Relaxed structures: Ia-3 Gd2O3(110) on Pna21 LiB3O5(100)

1 cell of Gd2O3(110) on 2 of LiB3O5(100), with [1-1-1] along [01-1]; the film is strained by −3.3% and −3.5% in the plane and +3.0% along its normal. The learned potential PET-MAD placed the film on the substrate, for up to three pairs of terminations. DFT then relaxed up to 6 Å on each side of the interface, with the rest of the substrate held and the rest of the film rigid, and the same atoms of each slab alone.

The interface (B60Gd40Li20O160), relaxed in r2SCAN+rVV10:
280
Lattice="5.168 7.3279 0 -5.168 7.3279 0 0 0 56" pbc="T T F"
O -1.378 5.808 6.642
O 3.79 5.808 6.642
Li -2.835 4.88 6.867
Li 2.333 4.88 6.867
B -0.551 6.177 7.548
B -0.551 13.505 7.548
O 0.746 5.587 7.723
O 0.746 12.915 7.723
O -0.819 7.164 8.555
O 4.349 7.164 8.555
B -3.785 5.574 8.935
B 1.383 5.574 8.935
O -2.861 4.622 9.109
O 2.307 4.622 9.109
B -0.059 7.316 9.652
B 5.109 7.316 9.652
O -4.083 6.553 9.888
O 1.085 6.553 9.888
O -1.371 3.004 10.002
O -1.372 10.332 10.002
B -2.294 4.096 10.33
B 2.874 4.096 10.33
O -0.398 0.892 10.634
O -0.398 8.22 10.634
B -1.438 9.162 10.615
B 3.73 9.162 10.615
O -1.539 5.192 11.015
O 3.629 5.192 11.015
O 1.815 3.664 11.258
Li -2.706 6.777 11.341
Li 2.462 6.777 11.341
O 1.815 10.992 11.258
O -2.514 8.769 11.409
O 2.654 8.769 11.409
B -3.362 9.795 11.867
B 1.806 9.795 11.867
B -0.747 4.878 12.073
B -0.747 12.206 12.073
O 0.15 5.87 12.488
O 0.15 13.198 12.488
Li -0.004 0.508 12.729
O -0.778 3.704 12.73
Li -0.004 7.836 12.729
O -0.778 11.032 12.73
O 1.022 2.164 12.947
O 1.022 9.492 12.947
B 1.218 5.494 13.285
O -2.935 6.413 13.28
O 2.232 6.413 13.28
B 1.218 12.822 13.285
B 0.273 3.248 13.632
B 0.273 10.576 13.632
O 1.223 4.335 13.991
O 1.223 11.663 13.991
O -1.361 7.999 14.143
O 3.807 7.999 14.143
B -2.311 6.912 14.502
B 2.857 6.912 14.502
B -1.366 9.158 14.85
B 3.802 9.158 14.85
O -0.351 2.749 14.854
O -0.351 10.077 14.854
O -1.558 5.818 15.159
O 3.61 5.818 15.159
Li -2.592 4.154 15.436
Li 2.576 4.154 15.436
O -3.366 7.356 15.415
O 1.802 7.356 15.415
O -2.439 9.524 15.655
O 2.729 9.524 15.655
B -3.341 8.539 16.063
B 1.827 8.539 16.063
B -0.757 6.116 16.222
B -0.757 13.444 16.222
O 0.145 5.131 16.63
O 0.145 12.459 16.63
Li -0.008 3.174 16.849
Li -0.008 10.502 16.849
O -0.782 7.3 16.87
O 4.386 7.3 16.87
O 1.026 1.509 17.126
O 1.026 8.837 17.126
O -2.935 4.579 17.431
O 2.232 4.579 17.431
B 1.218 5.498 17.436
B 1.218 12.826 17.436
B 0.273 0.416 17.783
B 0.273 7.744 17.783
O -3.945 6.657 18.142
O 1.223 6.657 18.142
O -1.361 2.993 18.294
O -1.361 10.321 18.294
B -2.311 4.08 18.653
B 2.857 4.08 18.653
O -0.351 0.915 19.005
O -0.351 8.243 19.005
B -1.366 9.162 19.001
B 3.802 9.162 19.001
O -1.558 5.173 19.31
O 3.61 5.173 19.31
O 1.802 3.636 19.566
Li -2.592 6.838 19.587
Li 2.576 6.838 19.587
O 1.802 10.964 19.566
O -2.439 8.795 19.806
O 2.729 8.795 19.806
B -3.341 9.78 20.214
B 1.827 9.78 20.214
B -0.757 4.875 20.373
B -0.757 12.203 20.373
O 0.145 5.861 20.782
O 0.145 13.188 20.782
Li -0.008 0.49 21
O -0.782 3.692 21.021
Li -0.008 7.818 21
O -0.782 11.02 21.021
O 1.026 2.155 21.277
O 1.026 9.482 21.277
B 1.218 5.494 21.587
O -2.935 6.413 21.583
O 2.232 6.413 21.583
B 1.218 12.822 21.587
B 0.273 3.248 21.934
B 0.273 10.576 21.934
O 1.223 4.335 22.293
O 1.223 11.663 22.293
O -1.361 7.999 22.445
O 3.807 7.999 22.445
B -2.311 6.912 22.804
B 2.857 6.912 22.804
O -0.351 2.749 23.156
B -1.366 9.158 23.152
B 3.802 9.158 23.152
O -0.351 10.077 23.156
O -1.552 5.824 23.477
O 3.602 5.824 23.484
Li -2.583 4.176 23.69
Li 2.591 4.165 23.683
O -3.365 7.36 23.711
O 1.8 7.369 23.7
O 2.732 9.536 23.948
O -2.437 9.528 23.954
B -3.343 8.539 24.366
B 1.834 8.541 24.364
B -0.759 6.12 24.556
B -0.787 13.457 24.569
O 0.102 5.095 25.004
O 0.072 12.439 25.025
Li -0.132 3.123 25.11
Li -0.122 10.438 25.136
O -0.758 7.311 25.173
O 4.374 7.328 25.175
O 1.02 1.535 25.416
O 1.048 8.854 25.427
O 2.235 4.548 25.777
O -2.948 4.613 25.759
B 1.182 5.488 25.794
B 1.151 12.857 25.803
B 0.253 0.444 26.113
B 0.3 7.743 26.112
O -3.98 6.688 26.442
O 1.243 6.655 26.415
O -1.505 2.924 26.56
O -1.482 10.181 26.584
B 2.521 3.593 26.724
B 2.523 11.024 26.735
O -0.331 0.972 27.324
O -0.268 8.24 27.33
B -1.246 1.922 27.514
B -1.243 9.128 27.508
O 1.665 3.401 27.756
O 1.705 10.89 27.8
O -2.044 9.052 28.616
O 3.222 9.295 28.702
B -3.231 9.776 28.76
B 1.994 10.015 28.87
O 1.176 2.324 29.827
O 1.239 9.881 29.923
Li -0.565 1.785 30.133
Li -0.114 8.679 30.742
Gd 2.26 3.235 31.694
O -2.004 4.704 31.715
O 3.874 8.584 31.697
O 1.044 5.087 31.816
O -1.704 8.651 31.849
Gd 2.605 6.636 31.89
Gd -2.705 6.693 31.953
O -1.341 12.028 32.016
O 1.028 8.121 32.141
Gd 2.175 10.098 32.101
Gd -0.375 4.657 33.412
O -4.255 6.717 33.449
O 1.176 2.807 33.557
O 0.658 10.475 33.732
Gd -0.431 1.183 33.802
O -1.519 6.541 33.813
Gd -0.383 8.506 33.785
O 3.213 6.809 34.016
O -1.739 2.961 34.08
Gd -0.446 12.344 34.053
Gd -2.996 6.884 35.506
O 0.503 4.954 35.577
O 1.018 8.294 35.603
O -1.754 8.806 35.659
Gd 1.89 10.333 35.742
Gd 1.794 3.009 35.752
O 0.531 1.049 35.892
O -1.751 11.847 35.851
O 1.019 12.371 35.913
Gd 2.163 6.449 36.012
O -1.748 3.045 37.383
Gd -0.447 8.292 37.444
O -1.948 6.523 37.483
O 3.717 6.814 37.626
Gd -0.415 4.836 37.707
Gd -0.414 12.164 37.706
O 0.622 10.183 37.785
O 1.119 3.146 37.931
Gd -0.382 1.379 37.968
O 0.921 6.625 38.029
Gd 2.159 10.545 39.394
O -1.364 8.608 39.517
O -1.845 11.961 39.501
O 0.919 12.476 39.557
Gd -2.641 6.674 39.657
Gd 2.466 6.673 39.66
O -1.383 4.734 39.795
O -4.25 8.2 39.758
O 3.314 8.715 39.82
Gd -2.997 10.124 39.918
O 0.912 6.713 41.284
Gd -0.375 11.96 41.349
O 1.118 10.181 41.384
O 0.627 3.152 41.524
Gd -0.414 1.173 41.608
Gd -0.415 8.5 41.608
O 3.716 6.521 41.693
O -1.945 6.819 41.832
Gd -0.454 5.041 41.866
O -1.739 10.286 41.932
Gd 2.169 6.877 43.298
O -4.14 8.284 43.397
O 0.552 12.263 43.423
O 3.422 8.798 43.459
Gd 1.874 3 43.556
Gd 1.81 10.325 43.56
O -1.748 4.522 43.658
O 1.016 5.038 43.716
O 0.538 8.391 43.699
Gd -2.989 6.453 43.822
O -1.736 10.37 45.127
Gd -0.446 0.948 45.209
O 3.235 6.508 45.228
O -1.438 6.808 45.404
O 0.614 2.842 45.522
Gd -0.429 4.818 45.455
Gd -0.403 12.165 45.452
Gd -0.382 8.717 45.697
O 1.108 10.48 45.721
O -4.227 6.61 45.798
Gd 2.129 3.215 47.118
O 0.922 5.135 47.228
O 3.748 8.596 47.227
O -1.849 4.593 47.25
Gd 2.491 6.669 47.394
Gd -2.679 6.636 47.457
O 0.897 8.219 47.519
O -1.851 8.709 47.523
O -1.385 12.07 47.487
Gd 2.118 10.146 47.799
O -4.295 6.663 48.918
O 1.063 2.808 48.97
Gd -0.415 4.542 48.976
Gd -0.477 8.496 49.13
Gd -0.447 1.192 49.181
O -1.187 6.519 49.342
O 0.423 10.472 49.31
Gd -0.469 12.463 49.38
O -1.703 2.912 49.535
O 3.253 6.759 49.479
